Relaxed structures: amorphous SiO2/HfO2 with an oxide layer of 75% Ce and 25% La

Each slab has the added oxide between SiO2 below and HfO2 above. Learned potentials melted, quenched and relaxed it. DFT then relaxed only its middle, for up to 12 steps.

A slab (Ce6Hf24La2O111Si24), relaxed in r2SCAN:
167
Lattice="10.5 0 0 0 10.5 0 0 0 30" pbc="T T F"
O 8.393 4.509 5.392
O 8.244 7.063 5.382
O 7.973 9.884 5.467
O 0.347 5.81 5.603
O 7.394 2.097 5.734
O 5.726 4.216 5.867
O 3.001 4.612 5.896
Si 9.213 5.822 5.918
O 9.852 1.128 6.07
Si 8.248 0.815 6.243
Si 7.237 3.66 6.171
Si 8.273 8.459 6.223
O 0.649 3.451 6.314
Si 1.443 4.853 6.407
O 4.195 2.248 6.503
Si 4.308 3.884 6.59
O 9.821 8.393 6.66
Si 0.405 1.994 6.95
O 1.873 1.411 7.201
O 9.158 5.789 7.545
O 1.326 9.439 7.47
Si 3.43 1.327 7.591
O 7.431 8.527 7.639
O 3.8 10.243 7.695
O 7.784 0.582 7.797
O 7.485 3.846 7.784
O 1.698 5.361 7.937
Si 0.031 8.687 8.063
O 4.382 4.26 8.194
O 10.147 2.132 8.346
O 3.086 7.684 8.258
Si 2.68 9.255 8.318
Si 8.338 4.94 8.641
Si 7.905 9.722 8.677
Si 1.965 6.646 8.876
O 0.535 7.417 8.933
O 9.495 9.501 9.007
O 3.798 1.893 9.063
Si 4.596 3.216 9.532
O 9.383 4.236 9.621
O 7.661 5.999 9.714
Si 9.814 2.711 9.777
O 2.255 9.648 9.842
O 6.794 9.789 9.793
O 6.058 2.633 10.103
O 8.599 1.833 10.382
O 2.199 6.209 10.399
O 0.592 2.832 10.737
O 3.855 3.805 10.828
Si 7.194 2.045 11.146
Si 7.705 6.465 11.316
Si 6.827 9.431 11.353
Si 1.768 9.754 11.372
O 7.858 8.154 11.476
O 0.723 0.446 11.682
O 6.948 0.533 11.911
O 5.413 8.886 11.865
O 6.335 6.028 11.997
Si 0.809 2.01 12.122
Ce 0.924 6.225 12.138
O 1.134 8.427 12.05
O 8.963 5.746 12.151
O 3.075 10.116 12.243
O 7.333 3.024 12.423
Si 3.356 3.614 12.368
O 2.328 2.385 12.565
O 2.699 5.024 12.831
Si 4.315 9.365 12.956
O 10.232 2.461 13.211
O 4.612 3.431 13.379
La 4.936 5.958 13.698
O 3.714 8.038 13.652
Hf 8.45 4.271 13.788
O 4.949 10.45 13.93
Ce 6.024 1.777 14.165
O 0.86 6.683 14.151
Ce 1.59 8.938 14.566
O 7.147 5.441 14.73
O 1.73 0.373 14.957
O 7.895 2.75 15.005
O 10.027 4.484 14.985
O 10.007 9.206 15.026
La 0.25 2.062 15.551
O 6.501 0.688 15.862
Hf 0.649 5.703 16.132
O 7.553 8.679 16.051
O 5.53 3.032 16.18
O 1.98 4.087 16.165
O 4.49 6.117 16.211
Si 9.165 8.558 16.23
O 2.072 7.261 16.279
O 4.254 8.774 16.327
O 9.445 6.923 16.35
O 8.93 1.131 16.786
Ce 7.222 6.144 16.944
Si 3.611 7.366 16.852
Hf 5.898 9.631 17.047
Hf 7.372 2.347 17.084
Ce 3.905 3.897 17.104
O 8.267 4.245 17.408
O 9.752 9.111 17.666
O 0.744 1.414 17.937
O 6.461 7.894 18.048
O 6.323 0.966 18.295
O 5.841 4.838 18.283
O 0.562 5.302 18.262
O 3.5 7.256 18.451
Hf 9.445 0.553 18.643
O 3.58 2.054 18.581
O 4.863 9.528 18.921
O 8.435 6.483 18.999
O 8.534 2.332 19.086
O 3.31 4.629 19.189
Hf 1.825 1.607 19.534
O 1.262 8.506 19.459
Ce 9.001 4.441 19.57
Hf 9.859 7.989 19.583
O 8.405 9.506 19.673
Hf 4.965 1.051 19.827
Hf 1.621 5.285 20.016
Hf 3.18 8.502 20.011
Hf 6.617 8.532 19.974
Hf 5.015 4.992 20.073
O 0.258 0.435 20.243
O 3.031 0.125 20.264
O 5.521 3.075 20.457
O 1.058 3.317 20.46
O 5.398 6.929 20.498
O 10.427 6.273 20.626
O 2.456 6.858 21.043
O 5.972 10.143 20.966
O 7.57 7.635 21.57
O 9.929 8.562 21.678
O 9.26 4.346 21.889
O 4.203 4.949 22.106
O 6.834 1.567 22.215
O 9.541 1.672 22.243
O 6.731 5.014 22.224
O 4.27 8.419 22.23
Hf 0.128 10.479 22.18
O 4.22 1.569 22.266
O 1.449 5.042 22.449
Hf 0.779 7.038 22.431
Hf 5.71 3.296 22.601
Hf 5.816 6.829 22.631
Hf 0.378 3.24 22.708
O 1.521 1.383 22.773
Hf 5.617 0.008 22.944
O 1.542 8.986 22.979
Hf 8.392 8.25 23.303
O 6.416 8.777 23.433
Hf 8.303 4.942 23.627
O 9.695 6.675 23.639
O 9.131 10.15 23.742
Hf 8.171 1.629 23.78
Hf 2.997 5.045 23.751
Hf 3.096 1.765 23.912
Hf 3.237 8.391 23.888
O 4.343 3.366 24.142
O 7.064 3.381 24.11
O 7.265 6.616 24.129
O 4.422 6.657 24.151
O 1.967 6.8 24.192
O 9.54 3.299 24.261
O 1.866 3.375 24.314
O 3.798 10.346 24.337
O 6.554 0.686 24.519

A slab (Ce6Hf24La2O111Si24), relaxed in r2SCAN:
167
Lattice="10.5 0 0 0 10.5 0 0 0 30" pbc="T T F"
O 4.413 2.258 5.438
O 3.94 5.146 5.488
O 2.058 3.404 5.627
O 4.41 7.723 5.742
O 5.436 10.142 5.829
O 2.868 0.084 5.899
O 1.858 6.798 5.897
O 9.622 7.086 5.946
Si 3.628 3.621 5.972
O 0.536 1.276 6.135
O 7.02 7.79 6.104
Si 4.308 0.776 6.187
Si 3.434 6.524 6.224
O 0.703 9.109 6.316
Si 5.616 8.594 6.393
O 10.113 3.799 6.468
Si 0.883 2.815 6.556
O 7.891 5.193 6.577
Si 0.564 7.515 6.574
Si 1.424 10.497 6.635
Si 8.194 6.815 6.697
Si 8.693 3.921 7.241
O 8.135 2.381 7.289
O 3.928 3.719 7.561
O 4.317 1.161 7.778
O 3.536 6.479 7.834
O 5.439 8.671 8.01
O 1.507 2.741 8.072
O 0.491 7.145 8.17
O 1.609 0.13 8.257
O 6.822 0.281 8.306
O 8.406 7.182 8.278
Si 4.563 2.6 8.515
Si 7.302 1.797 8.573
O 6.127 2.892 8.613
O 8.848 4.271 8.802
Si 1.221 1.483 9.059
O 10.111 1.395 9.156
Si 9.74 7.282 9.217
Si 6.03 9.64 9.16
Si 3.375 7.059 9.341
O 3.433 8.645 9.747
O 4.02 2.454 10.013
O 7.822 1.824 10.11
O 6.921 8.624 10.067
O 5.018 10.378 10.142
O 9.814 8.637 10.153
O 9.748 6.044 10.319
O 2.087 6.515 10.284
Si 9.045 4.588 10.369
Si 9.352 1.719 10.528
O 4.421 6.461 10.504
O 1.704 1.619 10.578
O 9.854 3.24 11.02
Si 3.224 1.686 11.167
Si 4.101 9.353 11.174
O 7.753 4.601 11.306
O 9.668 0.54 11.578
Si 3.13 6.646 11.562
Si 6.818 8.325 11.666
Si 9.665 9.336 11.659
O 3.369 0.218 11.85
O 5.332 4.387 12.134
O 6.734 6.786 12.143
O 5.431 8.997 12.141
O 3.155 8.149 12.206
O 3.122 2.831 12.315
O 8.193 8.958 12.265
Si 6.738 5.194 12.431
O 3.023 5.503 12.699
O 0.337 9.009 12.677
Si 3.942 4.14 12.883
Ce 0.659 2.412 13.275
O 7.089 4.913 13.966
Ce 2.031 9.284 14.143
O 1.502 0.896 14.247
O 9.405 2.267 14.213
O 0.882 4.329 14.259
O 3.953 3.861 14.44
O 1.273 7.44 15.195
La 9.036 4.509 15.313
Ce 2.256 5.407 15.556
O 3.407 9.357 15.59
O 4.739 6.211 15.697
O 8.574 7.083 15.721
O 7.269 2.531 15.869
Ce 5.553 3.651 16.056
Ce 8.996 1.072 16.278
Ce 6.444 7.113 16.256
Hf 10.273 7.69 16.624
O 10.445 9.736 16.55
O 7.531 10.127 16.625
O 0.288 5.632 16.715
O 10.228 3.054 16.828
O 7.039 5.02 16.833
O 3.369 4.162 16.924
La 3.598 9.587 17.929
O 5.769 8.329 18.023
O 1.276 8.031 18.189
O 5.467 3.273 18.393
Hf 10.415 4.373 18.441
O 8.995 8.383 18.372
O 5.494 0.473 18.509
O 1.735 0.406 18.558
O 8.974 0.545 18.597
O 8.845 5.742 18.623
O 8.635 3.259 18.678
O 1.859 5.336 18.75
O 5.356 5.821 18.671
Hf 7.175 9.781 18.654
Hf 3.732 4.566 18.901
Hf 0.108 9.703 18.89
Hf 7.098 4.51 19.014
O 0.376 2.924 19.812
O 3.553 8.124 19.778
O 3.462 2.912 19.934
Hf 5.342 1.769 20.039
Hf 1.761 6.976 20.035
Hf 8.829 1.905 20.14
Hf 8.901 7.13 20.119
Hf 5.355 7.24 20.095
Hf 1.896 1.606 20.164
O 7.118 8.323 20.186
O 0.132 8.314 20.403
O 7.177 0.512 20.469
O 6.979 3.022 20.451
O 0.056 5.755 20.545
O 0.075 0.492 20.597
O 3.663 0.509 20.592
O 3.627 5.753 20.606
O 7.122 5.804 20.591
O 1.856 1.667 22.221
O 5.357 1.664 22.219
O 8.858 1.664 22.219
O 1.856 6.917 22.229
O 5.356 6.915 22.224
O 8.861 6.914 22.227
O 1.858 4.391 22.421
O 5.357 4.391 22.42
O 8.86 4.389 22.419
O 1.859 9.64 22.418
O 5.359 9.639 22.416
O 8.862 9.638 22.419
Hf 0.11 0.254 22.706
Hf 3.609 0.254 22.704
Hf 7.111 0.252 22.703
Hf 0.109 5.505 22.713
Hf 3.608 5.505 22.712
Hf 7.109 5.503 22.71
Hf 1.857 2.917 23.807
Hf 5.358 2.915 23.805
Hf 8.859 2.915 23.805
Hf 1.859 8.17 23.811
Hf 5.359 8.168 23.808
Hf 8.861 8.167 23.81
O 0.106 1.622 24.178
O 3.611 1.623 24.175
O 7.108 1.623 24.173
O 0.108 4.063 24.235
O 3.607 4.064 24.235
O 7.108 4.064 24.233
O 0.107 6.872 24.187
O 3.614 6.874 24.184
O 7.106 6.875 24.178
O 0.111 9.314 24.234
O 3.608 9.316 24.231
O 7.11 9.316 24.23

A slab (Ce6Hf24La2O111Si24), relaxed in r2SCAN:
167
Lattice="10.5 0 0 0 10.5 0 0 0 30" pbc="T T F"
O 0.461 9.756 5.396
O 0.655 1.933 5.502
O 9.621 7.134 5.591
O 3.019 0.403 5.829
O 9.746 4.379 5.895
Si 1.363 0.512 6.005
Si 9.87 8.713 6.09
O 8.379 9.39 6.08
Si 10.28 2.947 6.486
Si 9.252 5.818 6.539
O 5.738 10.232 6.509
O 7.651 5.815 6.945
O 3.642 8.702 6.947
Si 4.124 10.233 6.886
O 8.962 2.128 7.024
O 4.944 6.432 7.023
Si 7.14 9.61 7.137
O 2.16 6.698 7.486
O 0.056 8.493 7.543
O 1.25 0.537 7.622
Si 6.43 6.566 7.737
Si 3.674 7.267 7.658
O 0.745 3.134 7.802
O 6.796 8.162 7.8
O 10.139 5.967 7.896
Si 0.728 7.141 8.138
O 7.773 0.113 8.25
O 4.055 0.388 8.38
Si 8.644 1.46 8.476
Si 0.999 1.764 8.659
O 10.062 1.319 9.291
O 6.143 5.999 9.259
O 3.961 7.389 9.253
O 7.803 2.374 9.505
O 0.907 7.278 9.742
Si 3.435 0.68 9.842
O 2.143 1.756 9.772
O 4.414 1.747 10.573
O 8.838 4.542 10.572
Si 6.036 6.69 10.747
O 6.051 8.369 10.678
O 3.089 9.866 10.661
Si 7.951 3.229 10.886
Ce 3.034 7.629 11.066
O 1.925 5.152 11.159
Ce 10.414 5.876 11.339
O 6.394 3.136 11.416
O 4.688 6.246 11.505
O 7.332 6.406 11.729
Si 5.507 1.825 11.767
O 6.221 0.351 11.856
Si 6.185 9.246 12.041
O 8.643 2.609 12.238
Ce 2.535 3.416 12.288
O 1.334 7.594 12.431
O 0.246 4.058 12.776
O 4.843 8.736 12.878
O 7.5 8.782 12.855
O 4.613 2.096 13.084
O 9.463 7.009 13.116
Si 7.839 7.173 13.106
Si 9.482 3.284 13.442
O 2.013 1.697 13.865
O 3.03 4.347 13.88
O 9.901 2.022 14.328
Si 4.075 8.386 14.279
O 2.928 9.546 14.342
O 7.121 6.723 14.446
Ce 0.857 8.209 14.364
O 8.772 4.314 14.51
O 3.23 7.042 14.511
O 0.41 10.213 14.748
Si 0.739 1.277 14.764
Ce 4.066 0.989 15
O 5.059 8.678 15.527
O 6.122 1.279 15.608
La 3.397 5.007 16
Si 8.367 4.297 16.091
O 9.817 8.034 16.148
O 6.86 3.746 16.213
O 1.094 1.834 16.289
O 4.391 2.947 16.36
La 7.165 7.719 16.467
Si 5.937 2.505 16.64
O 1.782 8.179 16.724
O 9.331 3.173 16.824
O 4.012 0.105 16.955
O 8.447 5.62 17.023
O 4.847 6.506 17.149
Si 0.4 2.994 17.218
O 1.292 4.348 17.214
O 7.863 9.867 17.155
Hf 3.819 8.487 17.253
Si 0.293 8.367 17.375
O 6.159 2.02 18.221
O 0.127 9.818 18.162
O 5.356 8.883 18.451
Ce 8.425 0.51 18.555
O 0.093 7.277 18.615
O 0.214 2.156 18.655
O 3.364 4.602 18.848
O 6.619 4.531 18.878
O 3.084 7.102 18.859
O 2.948 9.663 18.866
Hf 4.768 0.402 19.018
O 3.1 1.728 19.02
O 6.91 7.075 19.021
O 10.166 4.738 19.162
Hf 1.539 5.572 19.171
Hf 8.327 5.591 19.212
Hf 5.03 5.851 19.151
Hf 1.487 0.507 19.286
O 6.657 0.107 19.722
O 8.575 9.246 20.087
Hf 6.595 3.058 20.344
Hf 6.498 8.663 20.321
Hf 3.319 3.167 20.431
Hf 10.157 3.173 20.497
Hf 10.185 8.213 20.474
Hf 3.098 8.36 20.482
O 8.599 1.72 20.609
O 1.551 4.188 20.641
O 8.303 4.16 20.698
O 5.007 4.3 20.721
O 1.287 9.493 20.676
O 4.949 1.773 20.798
O 4.905 7.052 20.803
O 4.663 9.621 20.77
O 1.304 1.665 20.922
O 8.757 6.768 20.868
O 1.441 6.861 20.863
O 3.194 2.825 22.526
O 6.695 2.826 22.526
O 10.197 2.824 22.529
O 3.197 8.075 22.524
O 6.699 8.077 22.523
O 10.199 8.076 22.522
O 3.196 0.298 22.719
O 6.698 0.3 22.721
O 10.196 0.297 22.723
O 3.197 5.549 22.722
O 6.694 5.548 22.721
O 10.193 5.548 22.723
Hf 1.446 1.412 23.01
Hf 4.947 1.413 23.008
Hf 8.448 1.413 23.012
Hf 1.445 6.662 23.006
Hf 4.946 6.664 23.008
Hf 8.444 6.662 23.009
Hf 3.195 4.076 24.111
Hf 6.693 4.076 24.111
Hf 10.195 4.076 24.113
Hf 3.196 9.326 24.108
Hf 6.697 9.327 24.108
Hf 10.196 9.324 24.11
O 1.446 2.78 24.483
O 4.945 2.78 24.481
O 8.447 2.781 24.483
O 1.445 5.222 24.534
O 4.945 5.222 24.535
O 8.442 5.222 24.537
O 1.445 8.03 24.478
O 4.948 8.032 24.479
O 8.446 8.031 24.48
O 1.446 10.471 24.536
O 4.945 10.472 24.533
O 8.445 10.473 24.538

A slab (Ce6Hf24La2O111Si24), relaxed in r2SCAN:
167
Lattice="10.5 0 0 0 10.5 0 0 0 30" pbc="T T F"
O 3.448 8.718 5.432
O 0.634 7.739 5.587
O 6.03 9.548 5.562
O 8.596 8.468 5.92
O 4.009 0.845 6.028
Si 4.506 9.771 6.143
O 7.993 0.663 6.193
Si 2.166 7.961 6.158
O 9.42 3.087 6.312
Si 7.485 9.611 6.335
O 9.349 5.873 6.404
O 2.666 6.396 6.384
O 3.148 3.468 6.496
Si 9.773 7.464 6.476
O 10.472 0.589 6.578
Si 9.185 1.55 6.872
Si 3.411 1.947 7.091
Si 9.834 4.478 7.117
Si 2.521 4.906 7.092
O 0.948 4.583 7.266
O 1.863 9.152 7.272
Si 1.078 0.036 7.634
O 2.069 1.305 7.749
O 4.611 9.432 7.741
O 7.209 9.273 7.898
O 10.144 7.732 8.053
O 4.399 2.02 8.388
O 3.348 5.159 8.449
O 8.902 1.745 8.472
O 9.188 4.302 8.606
Si 5.838 8.989 8.696
O 0.243 10.16 8.974
O 5.655 7.423 9.084
Si 10.411 8.607 9.342
Si 9.168 2.963 9.611
Si 4.111 1.973 9.958
Si 3.437 4.955 10.04
O 5.602 9.764 10.051
O 0.982 7.808 10.215
O 9.089 8.751 10.224
O 2.971 0.924 10.293
O 0.082 2.613 10.322
O 3.548 3.408 10.46
Si 5.106 7.223 10.648
O 2.163 5.585 10.746
O 4.739 5.65 10.697
O 7.716 0.396 10.816
O 5.42 1.682 10.871
O 8.117 3.185 10.879
O 3.768 8.088 11.036
Si 6.146 0.292 11.144
Si 1.121 6.647 11.343
Si 8.768 9.816 11.356
Ce 1.471 1.565 11.636
O 6.17 7.48 11.848
O 10.4 5.837 11.936
O 9.934 0.202 12.085
Si 2.921 8.647 12.318
O 2.189 10.054 12.317
Si 7.63 3.205 12.49
O 1.928 3.402 12.632
O 1.741 7.509 12.616
O 8.216 8.911 12.558
O 5.912 10.056 12.575
O 6.085 3.52 12.734
Si 6.653 8.62 12.91
O 8.036 1.701 13.183
O 8.493 4.263 13.412
Si 9.397 0.898 13.536
Ce 0.257 4.448 13.629
O 3.878 8.507 13.627
La 4.094 3.95 13.811
O 0.078 1.962 13.866
O 6.769 8.124 14.424
O 2.074 5.239 14.605
O 9.687 6.296 14.642
O 9.483 10.214 14.646
O 2.987 1.946 14.703
Ce 0.345 8.143 14.895
Ce 7.606 5.974 15.129
Si 3.621 9.146 15.099
O 5.735 5.16 15.303
O 2.082 9.686 15.263
O 4.693 10.386 15.306
Si 4.143 1.385 15.68
O 5.361 2.432 15.665
La 0.967 1.327 16.046
O 4.011 8 16.148
O 0.38 3.925 16.256
O 1.404 7.241 16.283
Ce 7.64 9.472 16.451
Hf 1.935 5.33 16.619
O 7.854 4.322 16.702
O 3.679 4.363 16.742
O 9.372 8.041 16.652
O 8.961 0.826 16.946
Hf 5.61 3.977 17.039
O 6.83 7.617 16.957
O 3.387 1.181 17.13
Hf 9.5 4.107 17.864
Ce 4.696 7.521 18.049
O 0.473 2.27 18.336
O 0.496 5.599 18.264
O 5.917 9.735 18.294
O 5.611 2.332 18.447
O 5.806 5.559 18.398
O 0.474 9.68 18.445
O 2.893 6.405 18.505
O 8.49 9.38 18.592
Hf 9.642 7.631 18.702
Hf 4.4 0.557 18.785
O 8.632 5.754 18.823
Hf 9.503 0.749 18.855
O 8.517 2.777 19.042
O 3.415 9.206 19.036
O 2.804 4.022 19.816
Hf 1.696 5.668 19.942
O 2.821 0.944 19.964
Hf 6.849 2.332 20.05
Hf 6.977 5.978 20.001
Hf 7.036 9.369 20.042
Hf 1.699 9.604 19.966
Hf 1.563 2.542 20.051
O 8.065 0.629 20.291
O 5.707 7.629 20.349
O 0.667 7.662 20.263
O 8.265 7.695 20.266
O 5.572 0.631 20.519
O 0.357 0.696 20.55
O 0.317 4.166 20.529
O 6.194 4.169 20.58
O 1.603 2.42 22.157
O 6.853 2.41 22.158
O 1.606 5.908 22.152
O 6.855 5.912 22.155
O 1.605 9.411 22.156
O 6.856 9.406 22.157
O 9.576 2.414 22.349
O 4.33 5.909 22.348
O 9.579 5.912 22.345
O 4.33 9.409 22.348
O 4.328 2.409 22.351
O 9.581 9.415 22.351
Hf 0.194 0.665 22.641
Hf 5.444 0.659 22.642
Hf 0.196 4.163 22.639
Hf 5.445 4.161 22.641
Hf 0.197 7.661 22.636
Hf 5.448 7.659 22.641
Hf 2.859 2.411 23.74
Hf 8.11 2.412 23.741
Hf 2.86 5.909 23.737
Hf 8.113 5.91 23.738
Hf 2.861 9.408 23.739
Hf 8.111 9.409 23.74
O 1.567 0.667 24.11
O 6.816 0.66 24.111
O 1.568 4.167 24.114
O 6.819 4.164 24.111
O 1.569 7.66 24.108
O 6.82 7.661 24.115
O 4.007 0.658 24.164
O 9.257 0.662 24.166
O 4.01 4.16 24.165
O 9.26 4.162 24.164
O 4.01 7.659 24.165
O 9.261 7.66 24.161

A slab (Ce6Hf24La2O111Si24), relaxed in r2SCAN:
167
Lattice="10.5 0 0 0 10.5 0 0 0 30" pbc="T T F"
O 0.962 0.732 5.508
O 6.463 9.793 5.454
O 8.982 10.395 5.515
O 3.79 0.089 5.736
O 8.366 7.775 5.692
O 9.45 2.54 5.756
O 7.145 3.904 5.835
Si 7.912 9.303 6.033
Si 9.97 1.032 6.115
O 9.337 5.275 6.065
O 4.889 5.607 6.138
O 4.597 8.189 6.182
Si 5.062 9.721 6.292
Si 2.286 0.317 6.372
O 4.737 3.018 6.378
Si 8.681 3.822 6.403
Si 5.747 4.28 6.57
Si 9.066 6.73 6.747
Si 4.341 6.861 7.043
O 0.046 7.358 7.077
O 1.889 9.407 7.083
O 2.49 1.681 7.245
O 2.732 6.909 7.388
Si 3.699 2.698 7.568
Si 1.471 7.931 7.641
O 9.979 0.842 7.731
O 7.829 9.237 7.667
O 5.452 10.163 7.831
O 8.748 3.639 8.023
O 8.011 6.479 8.007
O 3.157 4.156 8.108
O 6.177 4.528 8.121
O 5.326 6.929 8.353
O 0.675 4.201 8.747
Si 6.609 5.971 8.727
Si 6.807 9.943 8.721
O 4.516 2.015 8.787
O 1.339 7.92 9.242
Si 10.231 0.941 9.344
Si 9.716 3.837 9.282
Si 2.186 4.353 9.381
O 7.305 0.771 9.454
O 1.323 0.746 9.726
O 6.486 8.838 9.905
O 9.661 2.366 9.98
O 2.408 5.745 10.12
Si 4.004 2.143 10.347
O 9.284 4.997 10.314
O 6.667 6.152 10.326
O 2.697 3.177 10.42
O 9.829 10.335 10.518
Si 1.923 7.365 10.682
O 8.73 7.598 10.769
Si 7.115 7.676 10.841
O 3.761 0.659 10.956
Si 0.935 10.367 11.104
O 5.18 2.904 11.188
Si 9.532 6.291 11.29
O 3.494 7.446 11.317
Ce 7.128 1.766 11.444
O 1.679 8.964 11.39
O 0.61 6.641 11.55
Ce 4.486 9.386 11.965
O 6.142 0.172 12.24
Ce 4.21 5.299 12.259
O 6.445 7.862 12.271
O 1.102 0.691 12.484
O 9.064 5.879 12.768
O 2.349 5.062 13.04
O 8.242 2.118 13.163
O 5.865 4.812 13.206
Hf 0.509 5.436 13.714
O 10.119 3.731 13.983
O 3.606 9.496 14.037
O 4.589 7.06 14.105
La 7.099 6.5 14.15
Ce 1.773 0.583 14.533
Si 9.117 2.559 14.467
O 0.054 7.115 14.712
O 10.11 1.333 14.972
Si 3.953 8.214 15.024
O 3.387 1.652 15.218
O 1.337 5.079 15.602
O 8.192 2.951 15.75
O 2.567 7.939 15.812
O 7.878 6.946 16.183
O 5.023 8.585 16.212
Hf 0.945 7.093 16.417
O 1.524 0.659 16.721
O 8.618 10.172 16.66
Si 1.309 4.201 16.986
Hf 9.903 1.18 17.09
Hf 3.393 1.65 17.229
O 0.184 3.099 17.169
O 2.778 3.628 17.375
Hf 8.198 8.427 17.364
O 10.398 8.345 17.569
Ce 7.167 3.491 17.792
Si 4.89 8.924 17.82
O 1.001 5.565 17.908
O 4.595 0.022 17.96
O 5.1 2.459 18.244
O 8.319 1.798 18.314
O 6.38 8.615 18.431
O 3.729 8.114 18.596
O 6.189 4.962 18.876
O 10.383 0.56 19.036
O 8.896 4.732 18.999
O 2.832 1.373 19.2
O 8.658 8.075 19.324
Hf 10.487 9.056 19.612
La 3.881 4.562 19.676
Hf 0.182 5.355 19.809
Hf 4.91 1.104 19.946
O 1.109 7.292 19.946
O 1.511 3.924 20.096
O 6.685 0.119 20.276
Hf 8.35 1.387 20.316
O 7.073 2.959 20.328
Hf 7.583 5.058 20.546
Hf 2.949 8.221 20.485
Ce 1.387 1.663 20.643
Hf 7.253 8.582 20.611
O 1.508 9.803 20.657
O 6.621 6.755 20.793
O 4.198 9.878 20.908
O 4.2 2.701 20.977
O 9.764 2.661 20.998
O 3.833 6.499 20.965
O 9.119 9.889 20.989
O 9.332 6.144 21.058
O 2.786 1.177 22.63
O 8.039 1.183 22.616
O 2.787 4.667 22.637
O 8.039 4.679 22.616
O 2.789 8.165 22.63
O 8.042 8.177 22.613
O 0.064 1.179 22.826
O 5.31 1.179 22.814
O 0.065 4.677 22.829
O 5.312 4.677 22.819
O 0.068 8.18 22.82
O 5.313 8.175 22.81
Hf 4.192 2.927 23.116
Hf 9.449 2.929 23.108
Hf 4.195 6.425 23.115
Hf 9.45 6.429 23.104
Hf 4.196 9.925 23.107
Hf 9.451 9.929 23.105
Hf 1.532 1.175 24.217
Hf 6.78 1.18 24.199
Hf 1.53 4.674 24.221
Hf 6.784 4.68 24.201
Hf 1.532 8.174 24.215
Hf 6.783 8.179 24.196
O 0.38 2.926 24.645
O 2.823 2.919 24.594
O 5.631 2.929 24.635
O 8.071 2.933 24.573
O 0.379 6.429 24.641
O 2.822 6.424 24.589
O 5.632 6.432 24.635
O 8.072 6.433 24.568
O 0.381 9.927 24.642
O 2.823 9.92 24.578
O 5.632 9.929 24.628
O 8.071 9.93 24.566
